Relaxed crystal structures

ZnI2 (P-3m1), relaxed in r2SCAN+rVV10:
{"group": "P-3m1", "cell": {"a": 4.033, "c": 6.779}, "sites": [["Zn", "1a", 0, 0, 0], ["I", "2d", "1/3", "2/3", 0.2389]]}

ZnI2 (P3m1), relaxed in r2SCAN+rVV10:
{"group": "P3m1", "cell": {"a": 4.195, "c": 7.021}, "sites": [["Zn", "1b", "1/3", "2/3", 0.1625], ["I", "1a", 0, 0, -0.0216], ["I", "1b", "1/3", "2/3", 0.5088]]}

ZnI2 (P1), relaxed in r2SCAN+rVV10:
{"group": "P1", "cell": {"a": 7.409, "b": 7.253, "c": 8.625, "alpha": 90.15, "beta": 71.89, "gamma": 100.71}, "sites": [["Zn", "1a", 0.125, 0.1875, 0.2188], ["Zn", "1a", 0.1368, 0.691, 0.4593], ["Zn", "1a", 0.6429, 0.4514, 0.8111], ["Zn", "1a", 0.6372, 0.9328, 0.0945], ["I", "1a", 0.0155, 0.0105, -0.0097], ["I", "1a", 0.5167, 0.2653, 0.1241], ["I", "1a", 0.0117, 0.508, 0.2399], ["I", "1a", 0.515, 0.7555, 0.3786], ["I", "1a", 0.0059, 0.0053, 0.5002], ["I", "1a", 0.5025, 0.2566, 0.6238], ["I", "1a", 0.0187, 0.5112, 0.7467], ["I", "1a", 0.512, 0.7665, 0.8714]]}

CsZn3I7 (P3m1), relaxed in r2SCAN+rVV10:
{"group": "P3m1", "cell": {"a": 8.329, "c": 7.071}, "sites": [["Cs", "1c", "2/3", "1/3", 0.51], ["Zn", "3d", 0.1713, 0.8287, 0.1736], ["I", "1a", 0, 0, 0.0042], ["I", "3d", 0.5038, 0.4962, 0.0157], ["I", "3d", 0.1664, 0.8336, 0.5248]]}

ZnI2 (P1), relaxed in r2SCAN+rVV10:
{"group": "P1", "cell": {"a": 11.115, "b": 7.381, "c": 6.01, "alpha": 66.3, "beta": 74.2, "gamma": 76.48}, "sites": [["Zn", "1a", 0.1875, 0.0625, 0.125], ["Zn", "1a", 0.4246, 0.8031, 0.641], ["Zn", "1a", 0.785, 0.9342, 0.3844], ["Zn", "1a", 0.9176, 0.3179, 0.5991], ["I", "1a", -0.0149, -0.0046, -0.0084], ["I", "1a", 0.1105, 0.3848, 0.2345], ["I", "1a", 0.2319, 0.7478, 0.4981], ["I", "1a", 0.3574, 0.1427, 0.7254], ["I", "1a", 0.4816, 0.4985, -0.0038], ["I", "1a", 0.6057, 0.8816, 0.2323], ["I", "1a", 0.723, 0.2517, 0.5012], ["I", "1a", 0.8625, 0.6225, 0.7449]]}

ZnI2 (P1), relaxed in r2SCAN:
{"group": "P1", "cell": {"a": 11.278, "b": 7.537, "c": 6.149, "alpha": 66.26, "beta": 74.02, "gamma": 76.2}, "sites": [["Zn", "1a", 0.1875, 0.0625, 0.125], ["Zn", "1a", 0.4239, 0.8093, 0.6403], ["Zn", "1a", 0.7875, 0.9323, 0.3842], ["Zn", "1a", 0.9194, 0.3135, 0.5978], ["I", "1a", -0.0154, 0.0006, -0.0063], ["I", "1a", 0.1088, 0.378, 0.2365], ["I", "1a", 0.2355, 0.7562, 0.4909], ["I", "1a", 0.3537, 0.1413, 0.7296], ["I", "1a", 0.4796, 0.5076, -0.0151], ["I", "1a", 0.6056, 0.8894, 0.2411], ["I", "1a", 0.7278, 0.2403, 0.5094], ["I", "1a", 0.8657, 0.6192, 0.7306]]}

ZnI2 (I41/acd), relaxed in r2SCAN+rVV10:
{"group": "I4_1/acd", "origin": 2, "cell": {"a": 12.172, "c": 23.586}, "sites": [["Zn", "32g", 0.1138, 0.1248, 0.313], ["I", "16d", 0, 0.25, 0.0049], ["I", "16e", 0.2407, 0, 0.25], ["I", "32g", 0.0096, 0.0011, 0.6244]]}
